Relaxed structures: amorphous BeZrO3 on 4H-SiC

The learned potential PET-MAD made the insulator by melting and quenching. DFT then relaxed each cell, the stacks only partly.

A periodic stack with two interfaces, and hydrogen caps where the channel is cut (Be22C120H24O78Si120Zr22), relaxed in r2SCAN:
386
Lattice="9.2284 5.328 0 -9.2284 5.328 0 0 0 43.712" pbc="T T T"
Si 1.594 7.986 0.033
Si 0.012 10.626 0.042
Si 6.18 5.297 0.082
Si -1.531 7.978 0.132
C -0.024 1.782 0.552
C 3.058 1.791 0.573
C -4.632 4.442 0.575
C -1.566 4.465 0.618
C 1.54 4.466 0.581
C 4.606 4.451 0.622
C -3.101 7.121 0.643
C 0.029 7.101 0.628
C 6.145 7.098 0.598
C -7.686 4.438 0.66
C 3.101 7.112 0.664
C -1.514 9.76 0.709
Si -0.006 1.778 2.486
Si 3.072 1.78 2.493
Si -7.687 4.438 2.532
Si -4.618 4.437 2.493
Si -1.545 4.444 2.504
Si 1.54 4.446 2.488
Si 4.609 4.441 2.512
Si -3.085 7.105 2.524
Si 0.011 7.099 2.522
Si 3.083 7.104 2.522
Si 6.149 7.105 2.504
Si -1.531 9.768 2.558
C -1.538 0.888 3.142
C 1.538 0.888 3.142
C -6.152 3.552 3.142
C -3.076 3.552 3.142
C 0 3.552 3.142
C 3.076 3.552 3.142
C 6.152 3.552 3.142
C -4.614 6.216 3.142
C -1.538 6.216 3.142
C 1.538 6.216 3.142
C 4.614 6.216 3.142
C 0 8.88 3.142
Si -1.538 0.888 5.036
Si 1.538 0.888 5.036
Si -6.152 3.552 5.036
Si -3.076 3.552 5.036
Si 0 3.552 5.036
Si 3.076 3.552 5.036
Si 6.152 3.552 5.036
Si -4.614 6.216 5.036
Si -1.538 6.216 5.036
Si 1.538 6.216 5.036
Si 4.614 6.216 5.036
Si 0 8.88 5.036
C -3.076 1.776 5.666
C 0 1.776 5.666
C 3.076 1.776 5.666
C -7.69 4.44 5.666
C -4.614 4.44 5.666
C -1.538 4.44 5.666
C 1.538 4.44 5.666
C 4.614 4.44 5.666
C 7.69 4.44 5.666
C -3.076 7.104 5.666
C 0 7.104 5.666
C 3.076 7.104 5.666
Si -3.076 1.776 7.554
Si 0 1.776 7.554
Si 3.076 1.776 7.554
Si -7.69 4.44 7.554
Si -4.614 4.44 7.554
Si -1.538 4.44 7.554
Si 1.538 4.44 7.554
Si 4.614 4.44 7.554
Si 7.69 4.44 7.554
Si -3.076 7.104 7.554
Si 0 7.104 7.554
Si 3.076 7.104 7.554
C 0 0 8.178
C -4.614 2.664 8.178
C -1.538 2.664 8.178
C 1.538 2.664 8.178
C 4.614 2.664 8.178
C -6.152 5.328 8.178
C -3.076 5.328 8.178
C 0 5.328 8.178
C 3.076 5.328 8.178
C 6.152 5.328 8.178
C -1.538 7.992 8.178
C 1.538 7.992 8.178
Si 0 0 10.071
Si -4.614 2.664 10.071
Si -1.538 2.664 10.071
Si 1.538 2.664 10.071
Si 4.614 2.664 10.071
Si -6.152 5.328 10.071
Si -3.076 5.328 10.071
Si 0 5.328 10.071
Si 3.076 5.328 10.071
Si 6.152 5.328 10.071
Si -1.538 7.992 10.071
Si 1.538 7.992 10.071
C -3.076 1.776 10.702
C 0 1.776 10.702
C 3.076 1.776 10.702
C -7.69 4.44 10.702
C -4.614 4.44 10.702
C -1.538 4.44 10.702
C 1.538 4.44 10.702
C 4.614 4.44 10.702
C 7.69 4.44 10.702
C -3.076 7.104 10.702
C 0 7.104 10.702
C 3.076 7.104 10.702
H -3.076 1.776 11.772
H 0 1.776 11.772
H 3.076 1.776 11.772
H -7.69 4.44 11.772
H -4.614 4.44 11.772
H -1.538 4.44 11.772
H 1.538 4.44 11.772
H 4.614 4.44 11.772
H 7.69 4.44 11.772
H -3.076 7.104 11.772
H 0 7.104 11.772
H 3.076 7.104 11.772
H -3.076 1.776 15.632
H 0 1.776 15.632
H 3.076 1.776 15.632
H -7.69 4.44 15.632
H -4.614 4.44 15.632
H -1.538 4.44 15.632
H 1.538 4.44 15.632
H 4.614 4.44 15.632
H 7.69 4.44 15.632
H -3.076 7.104 15.632
H 0 7.104 15.632
H 3.076 7.104 15.632
C -3.076 1.776 16.702
C 0 1.776 16.702
C 3.076 1.776 16.702
C -7.69 4.44 16.702
C -4.614 4.44 16.702
C -1.538 4.44 16.702
C 1.538 4.44 16.702
C 4.614 4.44 16.702
C 7.69 4.44 16.702
C -3.076 7.104 16.702
C 0 7.104 16.702
C 3.076 7.104 16.702
Si 0 0 17.333
Si -4.614 2.664 17.333
Si -1.538 2.664 17.333
Si 1.538 2.664 17.333
Si 4.614 2.664 17.333
Si -6.152 5.328 17.333
Si -3.076 5.328 17.333
Si 0 5.328 17.333
Si 3.076 5.328 17.333
Si 6.152 5.328 17.333
Si -1.538 7.992 17.333
Si 1.538 7.992 17.333
C 0 0 19.227
C -4.614 2.664 19.227
C -1.538 2.664 19.227
C 1.538 2.664 19.227
C 4.614 2.664 19.227
C -6.152 5.328 19.227
C -3.076 5.328 19.227
C 0 5.328 19.227
C 3.076 5.328 19.227
C 6.152 5.328 19.227
C -1.538 7.992 19.227
C 1.538 7.992 19.227
Si -3.076 1.776 19.85
Si 0 1.776 19.85
Si 3.076 1.776 19.85
Si -7.69 4.44 19.85
Si -4.614 4.44 19.85
Si -1.538 4.44 19.85
Si 1.538 4.44 19.85
Si 4.614 4.44 19.85
Si 7.69 4.44 19.85
Si -3.076 7.104 19.85
Si 0 7.104 19.85
Si 3.076 7.104 19.85
C -3.076 1.776 21.738
C 0 1.776 21.738
C 3.076 1.776 21.738
C -7.69 4.44 21.738
C -4.614 4.44 21.738
C -1.538 4.44 21.738
C 1.538 4.44 21.738
C 4.614 4.44 21.738
C 7.69 4.44 21.738
C -3.076 7.104 21.738
C 0 7.104 21.738
C 3.076 7.104 21.738
Si -1.538 0.888 22.368
Si 1.538 0.888 22.368
Si -6.152 3.552 22.368
Si -3.076 3.552 22.368
Si 0 3.552 22.368
Si 3.076 3.552 22.368
Si 6.152 3.552 22.368
Si -4.614 6.216 22.368
Si -1.538 6.216 22.368
Si 1.538 6.216 22.368
Si 4.614 6.216 22.368
Si 0 8.88 22.368
C -1.538 0.888 24.262
C 1.538 0.888 24.262
C -6.152 3.552 24.262
C -3.076 3.552 24.262
C 0 3.552 24.262
C 3.076 3.552 24.262
C 6.152 3.552 24.262
C -4.614 6.216 24.262
C -1.538 6.216 24.262
C 1.538 6.216 24.262
C 4.614 6.216 24.262
C 0 8.88 24.262
Si -3.08 1.781 24.896
Si 0.009 1.769 24.875
Si -4.617 4.437 24.894
Si -1.537 4.439 24.873
Si 1.534 4.434 24.899
Si 4.614 4.442 24.877
Si -6.159 7.098 24.898
Si -3.072 7.102 24.884
Si 0 7.101 24.904
Si 3.078 7.105 24.902
Si -1.533 9.762 24.904
Si 1.539 9.766 24.908
C 0.021 1.755 26.74
C -1.541 4.433 26.74
C 4.618 4.444 26.742
C -3.082 1.788 26.79
C -4.625 4.431 26.785
C 1.528 4.425 26.798
C -6.161 7.087 26.783
C -3.07 7.091 26.781
C -0.002 7.086 26.81
C 3.076 7.099 26.824
C -1.527 9.751 26.807
C 1.543 9.755 26.81
Si -1.506 2.653 27.326
Si 4.609 2.663 27.335
Si -3.082 5.301 27.336
Si 1.537 2.644 27.426
Si -4.617 2.672 27.444
Si -9.217 5.328 27.414
Si -0.02 5.296 27.439
Si 3.078 5.302 27.365
Si 6.156 5.334 27.401
Si -1.541 7.977 27.426
Si 1.525 7.984 27.419
Si -6.149 5.319 27.477
O -1.255 2.644 28.937
O 4.57 2.718 28.949
O -3.032 5.247 29.023
O 3.045 5.263 29.026
O 6.17 5.397 28.983
O 0.068 0.121 29.071
O 1.484 2.604 29.101
O -4.676 2.794 29.123
O -0.159 5.235 29.07
O -6.098 5.26 29.084
O -1.553 7.851 29.105
O 1.496 7.955 29.099
Be -0.048 1.688 29.622
Be -2.137 6.491 29.707
Be -3.78 3.939 29.808
Zr 3.309 3.398 30.284
Be 6.358 4.695 30.263
Zr 2.889 6.868 30.405
Be -6.555 5.603 30.481
Zr -1.007 4.062 30.561
Zr 0.165 8.933 30.576
O 5.097 4.253 31.029
O -0.432 2.11 31.105
O -2.978 3.69 31.09
O 7.663 4.87 31.12
O -1.777 6.076 31.105
O -5.976 6.912 31.153
O -7.624 4.748 31.313
O 2.767 5.02 31.585
O 1.471 7.55 31.636
Be -1.323 1.051 31.826
O 4.064 7.371 31.953
O 0.087 4.672 32.197
O -5.235 4.697 32.449
O -0.747 8.269 32.448
Be -1.422 9.647 32.646
Zr 4.729 5.388 32.691
O 6.476 6.796 32.671
Zr -1.056 6.221 32.967
O -0.499 0.437 33.108
Zr -3.681 3.338 33.073
O 1.675 2.465 33.152
Zr -5.814 6.613 33.199
Zr 2.378 8.876 33.162
O 4.159 3.28 33.442
Be 0.376 1.734 33.529
O 6.511 4.427 33.599
Zr 1.792 4.503 33.596
O -2.475 4.866 33.719
O 3.364 5.672 34.074
O -7.133 5.395 34.166
O 0.454 5.899 34.357
O -5.297 3.309 34.534
O -0.483 2.454 34.65
O -4.309 6.458 34.638
Zr 7.398 6.15 34.692
Zr -3.632 8.363 34.902
O 1.212 8.473 34.871
O -3.269 2.106 35.126
Be -3.051 5.566 35.068
O -1.869 7.069 35.066
O 1.62 3.74 35.597
Be 0.106 3.368 35.753
O 8.871 5.328 35.783
Zr 0.069 7.228 35.896
Be 2.827 2.96 36.139
O 6.467 4.562 36.139
Zr -7.653 4.933 36.154
O 4.206 3.66 36.311
O -3.207 4.623 36.348
Zr -4.518 2.983 36.466
O -6.516 6.801 36.536
Be 5.021 4.902 36.755
Be 7.94 4.655 36.901
O -0.571 4.082 36.982
O 2.791 8.805 37.19
Be -2.099 3.953 37.267
O 1.056 6.229 37.329
O -0.133 8.766 37.339
O 4.755 6.269 37.474
Be 0.65 4.762 37.754
O 7.536 5.719 37.991
O -8.074 5.8 38.019
Be -6.842 6.68 38.04
O -2.914 2.884 38.107
Be 6.273 6.61 38.295
Zr 1.515 7.846 38.783
O 1.333 4.044 39.02
Be 4.191 6.087 39.11
Be 2.8 3.534 39.235
O 3.05 1.96 39.317
O 4.023 4.469 39.328
Zr 8.944 5.476 39.392
O -0.041 6.942 39.668
O 5.656 6.414 39.811
O 3.066 7.027 39.766
O -4.505 4.506 39.86
O -0.611 1.959 39.983
O -1.645 4.551 39.952
O -3.339 7.351 39.977
O 1.3 9.472 39.979
O -1.699 9.484 40.173
Zr -3.17 3.088 40.426
Zr 5.53 4.05 40.597
Zr 0.111 3.627 40.692
Zr -4.957 6.195 40.654
Zr -1.572 6.475 40.705
Be 3.148 7.07 41.417
Be 1.573 9.559 41.507
Be -1.348 9.558 41.702
O 4.557 2.746 42.031
O 1.383 2.82 42.025
O -1.741 2.873 42.043
O -6.378 5.308 42.039
O -0.17 5.345 42.047
O -3.23 5.516 42.044
O 4.579 7.913 41.995
O 3.212 5.6 42.055
O 1.862 8.077 42.112
O 0.044 10.28 42.101
O 6.439 5.033 42.19
O -1.501 8.024 42.197
Si -1.589 2.7 43.667
Si 1.513 2.7 43.651
Si 4.597 2.697 43.695
Si -6.189 5.331 43.704
Si -0.021 5.336 43.697
Si -3.113 5.363 43.687
Si 3.096 5.375 43.659
Si 4.611 7.981 43.66

A periodic stack with two interfaces, and hydrogen caps where the channel is cut (Be22C120H24O78Si120Zr22), relaxed in r2SCAN:
386
Lattice="9.2284 5.328 0 -9.2284 5.328 0 0 0 43.049" pbc="T T T"
Si 1.53 2.639 0.03
Si 4.583 2.669 0.021
Si 9.209 5.334 0.009
Si -1.498 8.023 0.026
Si -1.523 2.664 0.068
Si -0.033 5.319 0.056
C -3.066 7.095 0.525
C 6.138 7.086 0.543
C 1.537 9.738 0.521
C -4.605 4.437 0.613
C 1.539 4.44 0.574
C 4.606 4.432 0.646
C 7.686 4.449 0.647
C 3.075 7.1 0.602
C 0.002 1.76 0.657
C 3.068 1.774 0.67
C -1.543 4.426 0.693
C -0.008 7.088 0.671
Si 0.002 1.77 2.532
Si 3.075 1.776 2.53
Si -4.61 4.437 2.503
Si -1.542 4.439 2.545
Si 1.542 4.441 2.498
Si 4.611 4.441 2.515
Si 7.688 4.442 2.521
Si -3.074 7.1 2.486
Si 0.002 7.102 2.532
Si 3.076 7.104 2.498
Si 6.145 7.098 2.484
Si 1.539 9.758 2.478
C -1.538 0.888 3.142
C 1.538 0.888 3.142
C -6.152 3.552 3.142
C -3.076 3.552 3.142
C 0 3.552 3.142
C 3.076 3.552 3.142
C 6.152 3.552 3.142
C -4.614 6.216 3.142
C -1.538 6.216 3.142
C 1.538 6.216 3.142
C 4.614 6.216 3.142
C 0 8.88 3.142
Si -1.538 0.888 5.036
Si 1.538 0.888 5.036
Si -6.152 3.552 5.036
Si -3.076 3.552 5.036
Si 0 3.552 5.036
Si 3.076 3.552 5.036
Si 6.152 3.552 5.036
Si -4.614 6.216 5.036
Si -1.538 6.216 5.036
Si 1.538 6.216 5.036
Si 4.614 6.216 5.036
Si 0 8.88 5.036
C -3.076 1.776 5.666
C 0 1.776 5.666
C 3.076 1.776 5.666
C -7.69 4.44 5.666
C -4.614 4.44 5.666
C -1.538 4.44 5.666
C 1.538 4.44 5.666
C 4.614 4.44 5.666
C 7.69 4.44 5.666
C -3.076 7.104 5.666
C 0 7.104 5.666
C 3.076 7.104 5.666
Si -3.076 1.776 7.554
Si 0 1.776 7.554
Si 3.076 1.776 7.554
Si -7.69 4.44 7.554
Si -4.614 4.44 7.554
Si -1.538 4.44 7.554
Si 1.538 4.44 7.554
Si 4.614 4.44 7.554
Si 7.69 4.44 7.554
Si -3.076 7.104 7.554
Si 0 7.104 7.554
Si 3.076 7.104 7.554
C 0 0 8.178
C -4.614 2.664 8.178
C -1.538 2.664 8.178
C 1.538 2.664 8.178
C 4.614 2.664 8.178
C -6.152 5.328 8.178
C -3.076 5.328 8.178
C 0 5.328 8.178
C 3.076 5.328 8.178
C 6.152 5.328 8.178
C -1.538 7.992 8.178
C 1.538 7.992 8.178
Si 0 0 10.071
Si -4.614 2.664 10.071
Si -1.538 2.664 10.071
Si 1.538 2.664 10.071
Si 4.614 2.664 10.071
Si -6.152 5.328 10.071
Si -3.076 5.328 10.071
Si 0 5.328 10.071
Si 3.076 5.328 10.071
Si 6.152 5.328 10.071
Si -1.538 7.992 10.071
Si 1.538 7.992 10.071
C -3.076 1.776 10.702
C 0 1.776 10.702
C 3.076 1.776 10.702
C -7.69 4.44 10.702
C -4.614 4.44 10.702
C -1.538 4.44 10.702
C 1.538 4.44 10.702
C 4.614 4.44 10.702
C 7.69 4.44 10.702
C -3.076 7.104 10.702
C 0 7.104 10.702
C 3.076 7.104 10.702
H -3.076 1.776 11.772
H 0 1.776 11.772
H 3.076 1.776 11.772
H -7.69 4.44 11.772
H -4.614 4.44 11.772
H -1.538 4.44 11.772
H 1.538 4.44 11.772
H 4.614 4.44 11.772
H 7.69 4.44 11.772
H -3.076 7.104 11.772
H 0 7.104 11.772
H 3.076 7.104 11.772
H -3.076 1.776 15.632
H 0 1.776 15.632
H 3.076 1.776 15.632
H -7.69 4.44 15.632
H -4.614 4.44 15.632
H -1.538 4.44 15.632
H 1.538 4.44 15.632
H 4.614 4.44 15.632
H 7.69 4.44 15.632
H -3.076 7.104 15.632
H 0 7.104 15.632
H 3.076 7.104 15.632
C -3.076 1.776 16.702
C 0 1.776 16.702
C 3.076 1.776 16.702
C -7.69 4.44 16.702
C -4.614 4.44 16.702
C -1.538 4.44 16.702
C 1.538 4.44 16.702
C 4.614 4.44 16.702
C 7.69 4.44 16.702
C -3.076 7.104 16.702
C 0 7.104 16.702
C 3.076 7.104 16.702
Si 0 0 17.333
Si -4.614 2.664 17.333
Si -1.538 2.664 17.333
Si 1.538 2.664 17.333
Si 4.614 2.664 17.333
Si -6.152 5.328 17.333
Si -3.076 5.328 17.333
Si 0 5.328 17.333
Si 3.076 5.328 17.333
Si 6.152 5.328 17.333
Si -1.538 7.992 17.333
Si 1.538 7.992 17.333
C 0 0 19.227
C -4.614 2.664 19.227
C -1.538 2.664 19.227
C 1.538 2.664 19.227
C 4.614 2.664 19.227
C -6.152 5.328 19.227
C -3.076 5.328 19.227
C 0 5.328 19.227
C 3.076 5.328 19.227
C 6.152 5.328 19.227
C -1.538 7.992 19.227
C 1.538 7.992 19.227
Si -3.076 1.776 19.85
Si 0 1.776 19.85
Si 3.076 1.776 19.85
Si -7.69 4.44 19.85
Si -4.614 4.44 19.85
Si -1.538 4.44 19.85
Si 1.538 4.44 19.85
Si 4.614 4.44 19.85
Si 7.69 4.44 19.85
Si -3.076 7.104 19.85
Si 0 7.104 19.85
Si 3.076 7.104 19.85
C -3.076 1.776 21.738
C 0 1.776 21.738
C 3.076 1.776 21.738
C -7.69 4.44 21.738
C -4.614 4.44 21.738
C -1.538 4.44 21.738
C 1.538 4.44 21.738
C 4.614 4.44 21.738
C 7.69 4.44 21.738
C -3.076 7.104 21.738
C 0 7.104 21.738
C 3.076 7.104 21.738
Si -1.538 0.888 22.369
Si 1.538 0.888 22.369
Si -6.152 3.552 22.369
Si -3.076 3.552 22.369
Si 0 3.552 22.369
Si 3.076 3.552 22.369
Si 6.152 3.552 22.369
Si -4.614 6.216 22.369
Si -1.538 6.216 22.369
Si 1.538 6.216 22.369
Si 4.614 6.216 22.369
Si 0 8.88 22.369
C -1.538 0.888 24.262
C 1.538 0.888 24.262
C -6.152 3.552 24.262
C -3.076 3.552 24.262
C 0 3.552 24.262
C 3.076 3.552 24.262
C 6.152 3.552 24.262
C -4.614 6.216 24.262
C -1.538 6.216 24.262
C 1.538 6.216 24.262
C 4.614 6.216 24.262
C 0 8.88 24.262
Si -0.007 1.779 24.896
Si 3.067 1.779 24.887
Si -7.689 4.439 24.917
Si -4.613 4.439 24.878
Si -1.539 4.444 24.879
Si 1.536 4.432 24.895
Si 4.621 4.438 24.894
Si -3.071 7.112 24.895
Si 0.01 7.114 24.924
Si 3.074 7.098 24.898
Si 6.149 7.1 24.881
Si -1.532 9.764 24.897
C -0.041 1.789 26.801
C 3.045 1.787 26.765
C -4.609 4.438 26.754
C 1.528 4.421 26.784
C 4.637 4.438 26.785
C -7.678 4.451 26.843
C -1.541 4.464 26.759
C -3.068 7.133 26.786
C 0.033 7.133 26.849
C 3.08 7.079 26.785
C 6.14 7.1 26.763
C -1.514 9.767 26.783
Si -0.001 0.016 27.418
Si 1.493 2.649 27.433
Si -1.591 2.697 27.371
Si 4.588 2.669 27.383
Si -6.125 5.345 27.388
Si 0.009 5.341 27.387
Si 3.085 5.283 27.394
Si 6.18 5.324 27.411
Si -3.076 5.355 27.363
Si 4.602 7.979 27.351
Si -1.518 8.013 27.457
Si 1.608 8 27.525
O -4.6 2.666 29.025
O -1.835 2.855 29.023
O 3.082 5.069 28.991
O -0.057 5.308 29.015
O -5.878 5.433 29.023
O 6.349 5.356 29.029
O -3.147 5.456 29.013
O -4.758 7.805 29.009
O -0.017 0.122 29.082
O 1.358 2.494 29.105
O 1.917 8.035 29.133
O -1.49 8.135 29.112
Be -4.479 6.281 29.506
Be -3.254 2.821 29.727
Be 0.61 1.261 30.049
Be 3.307 8.094 29.983
Be 2.455 5.703 30.188
Zr -1.319 4.585 30.362
Be -1.905 7.438 30.404
Zr 7.645 4.883 30.484
Be -6.456 5.201 30.458
Zr 2.824 2.902 30.664
O -7.403 6.256 31.043
O 3.18 6.826 30.998
O -3.087 3.499 31.097
O 1.777 4.65 31.078
O -4.677 6.571 31.061
O -5.928 3.989 31.233
O -0.531 1.186 31.336
O -1.937 6.181 31.279
O -2.364 8.526 31.431
O 4.444 3.859 31.456
O 6.319 5.987 31.637
Be -3.872 7.936 31.745
O 0.224 9.394 31.93
O -0.529 3.741 32.006
Be -8.646 5.661 32.315
Zr 1.756 7.979 32.313
Zr 4.449 5.678 32.416
Zr -2.047 2.326 32.568
Zr -4.277 5.134 32.556
O 2.401 2.908 32.763
O 0.237 6.654 32.79
Zr 1.135 4.653 33.08
O -3.708 7.263 33.192
Zr -1.594 7.677 33.341
O 2.664 6.127 33.388
O -2.707 4.273 33.531
O 5.153 7.327 33.477
O 0.7 0.673 33.888
O -5.584 5.723 33.911
O 2.275 8.754 33.929
O 4.554 4.602 34.232
Zr 3.647 2.619 34.333
Be -1.57 4.779 34.419
O -1.756 1.712 34.477
O -0.22 4.002 34.699
O -1.957 8.997 34.691
Be 3.246 5.472 34.834
O -1.595 6.255 34.79
O 2.192 4.328 34.924
Zr -7.18 4.969 35.14
Zr 5.592 7.326 35.459
Zr -0.027 1.915 35.606
O 2.204 1.9 35.587
Be 0.94 4.489 35.835
O -4.191 3.786 35.896
O -4.181 7.201 36.05
O 3.547 6.404 36.153
Be -0.99 6.453 36.221
O 0.648 6.025 36.333
O -8.844 5.54 36.54
Zr -2.98 8.86 36.475
O 1.728 8.563 36.6
O 5.999 5.664 36.818
Be 2.002 7.003 36.766
O -1.847 2.443 36.947
O -6.106 5.435 36.975
O -1.37 7.764 37.023
O 0.905 3.5 37.12
O 4.125 3.913 37.127
Zr -3.95 5.37 37.055
O -1.656 5.154 37.174
Be 4.31 5.481 37.31
Zr 2.942 2.233 37.651
Be 7.012 6.472 37.731
Be -1.967 3.718 37.988
Zr 1.422 9.799 38.131
Zr 0.208 5.292 38.267
O 1.881 6.485 38.456
O -3.424 4 38.597
Be -1.292 8.042 38.6
O -2.817 8.775 38.739
O -4.73 6.308 38.792
O 1.434 1.193 38.871
O 4.425 5.928 38.912
O -1.587 0.957 39.071
O -0.187 9.173 39.193
O -6.243 3.652 39.288
O -0.852 3.785 39.32
O 3.112 3.286 39.42
O -0.743 6.703 39.357
Zr 4.991 4.216 39.884
Zr -0.171 1.792 40.003
Zr 3.056 7.029 40.021
Zr -4.638 4.732 40.079
Be -0.662 9.429 40.63
Be 2.949 2.555 40.749
Be -1.404 4.33 40.831
Be -0.249 6.923 40.823
O -4.796 2.791 41.338
O 1.551 2.518 41.434
O 4.374 2.747 41.437
O -2.913 5.018 41.361
O 6.104 5.026 41.391
O 3.238 5.423 41.367
O 9.063 5.396 41.394
O -5.954 5.528 41.429
O 1.368 7.554 41.352
O -1.175 8.149 41.448
O -1.331 2.847 41.503
O -0.29 5.403 41.467
Si -3.048 5.276 43.02
Si 3.103 5.332 43.008
Si 6.135 5.274 43.003
Si -6.131 5.352 43.034
Si 1.513 7.908 42.99
Si 4.591 8.004 42.987
